Relaxed surfaces of Sr4TeSeSi (I212121)

Miller indices refer to the conventional cell with roughly a = 9.6 Å, b = 9.6 Å, c = 9.8 Å. A slab's termination, or an adsorbate's site, needn't be the most stable one. Unless it was free, the lattice is the bulk crystal's, which may come from another functional.

A (100) slab (4 Se, 4 Si, 16 Sr and 4 Te atoms), relaxed in r2SCAN+rVV10:
28
Lattice="9.6231 0 0 0 9.7665 0 0 0 24.9548" pbc="T T F"
Se 1.511 9.224 7.916
Sr 8.125 8.934 8.264
Sr 2.152 6.338 8.406
Te 5.3 7.217 8.883
Sr 4.173 0.597 9.276
Sr 5.429 4.084 9.735
Si 7.231 1.473 10.008
Si 2.432 3.671 10.104
Sr 0.792 0.866 10.506
Sr 9.057 4.079 10.894
Te 0.017 7.297 11.069
Sr 6.599 8.013 11.865
Sr 3.123 6.59 11.997
Se 3.529 9.75 12.303
Se 6.094 4.867 12.652
Sr 6.5 1.707 12.958
Sr 3.024 3.13 13.09
Te 9.606 2.414 13.886
Sr 0.566 8.962 14.061
Sr 8.831 5.749 14.449
Si 2.392 6.357 14.947
Si 7.191 8.554 14.851
Sr 4.194 8.968 15.22
Sr 5.45 5.481 15.678
Te 4.323 2.334 16.072
Sr 7.471 1.455 16.549
Sr 1.499 4.051 16.691
Se 8.113 4.341 17.039

A (100) slab with H added as an adsorbate (1 H, 4 Se, 4 Si, 16 Sr and 4 Te atoms, net moment 1 μB), relaxed in r2SCAN+rVV10 with the first 15 atoms held:
29
Lattice="9.6231 0 0 0 9.7665 0 0 0 24.9548" pbc="T T F"
Se 1.511 9.224 6.666
Sr 8.125 8.934 7.014
Sr 2.152 6.338 7.156
Te 5.3 7.217 7.633
Sr 4.173 0.597 8.026
Sr 5.429 4.084 8.485
Si 7.231 1.473 8.758
Si 2.432 3.671 8.854
Sr 0.792 0.866 9.256
Sr 9.057 4.079 9.644
Te 0.017 7.297 9.819
Sr 6.599 8.013 10.615
Sr 3.123 6.59 10.747
Se 3.529 9.75 11.053
Se 6.094 4.867 11.402
Sr 6.442 1.741 11.711
Sr 3 3.146 11.852
Te 9.566 2.353 12.525
Sr 0.509 8.929 12.917
Sr 8.905 5.6 13.136
Si 7.091 8.446 13.61
Si 2.397 6.23 13.687
Sr 4.002 8.967 14.092
Sr 5.463 5.427 14.435
Te 4.511 2.311 14.723
H 8.178 8.806 14.672
Sr 7.664 1.493 15.316
Sr 1.51 3.78 15.457
Se 8.148 4.389 15.754

A (100) slab with H added as an adsorbate (1 H, 4 Se, 4 Si, 16 Sr and 4 Te atoms, net moment 1 μB), relaxed in r2SCAN+rVV10 with the first 15 atoms held:
29
Lattice="9.6231 0 0 0 9.7665 0 0 0 24.9548" pbc="T T F"
Se 1.511 9.224 6.666
Sr 8.125 8.934 7.014
Sr 2.152 6.338 7.156
Te 5.3 7.217 7.633
Sr 4.173 0.597 8.026
Sr 5.429 4.084 8.485
Si 7.231 1.473 8.758
Si 2.432 3.671 8.854
Sr 0.792 0.866 9.256
Sr 9.057 4.079 9.644
Te 0.017 7.297 9.819
Sr 6.599 8.013 10.615
Sr 3.123 6.59 10.747
Se 3.529 9.75 11.053
Se 6.094 4.867 11.402
Sr 6.492 1.745 11.719
Sr 3.055 3.141 11.834
Te 9.618 2.39 12.498
Sr 0.744 8.996 13.012
Sr 8.998 5.651 13.155
Si 7.237 8.502 13.531
Si 2.481 6.238 13.711
Sr 4.233 8.917 14.008
Sr 5.524 5.37 14.395
Te 4.58 2.266 14.703
H 6.774 8.757 14.996
Sr 7.793 1.488 15.298
Sr 1.576 3.771 15.458
Se 8.205 4.405 15.737

A (100) slab with H added as an adsorbate (1 H, 4 Se, 4 Si, 16 Sr and 4 Te atoms, net moment 1 μB), relaxed in r2SCAN+rVV10 with the first 15 atoms held:
29
Lattice="9.6231 0 0 0 9.7665 0 0 0 24.9548" pbc="T T F"
Se 1.511 9.224 6.666
Sr 8.125 8.934 7.014
Sr 2.152 6.338 7.156
Te 5.3 7.217 7.633
Sr 4.173 0.597 8.026
Sr 5.429 4.084 8.485
Si 7.231 1.473 8.758
Si 2.432 3.671 8.854
Sr 0.792 0.866 9.256
Sr 9.057 4.079 9.644
Te 0.017 7.297 9.819
Sr 6.599 8.013 10.615
Sr 3.123 6.59 10.747
Se 3.529 9.75 11.053
Se 6.094 4.867 11.402
Sr 6.577 1.693 11.766
Sr 3.133 3.056 11.762
Te 0.03 2.479 12.393
Sr 8.928 5.79 13.109
Sr 0.598 9.205 13.305
Si 7.219 8.527 13.608
Si 2.445 6.301 13.752
Sr 4.28 9.002 13.971
Sr 5.589 5.458 14.44
Te 4.514 2.331 14.741
Sr 1.415 3.428 15.268
H 0.547 1.039 15.389
Sr 7.701 1.365 15.419
Se 8.205 4.344 15.68
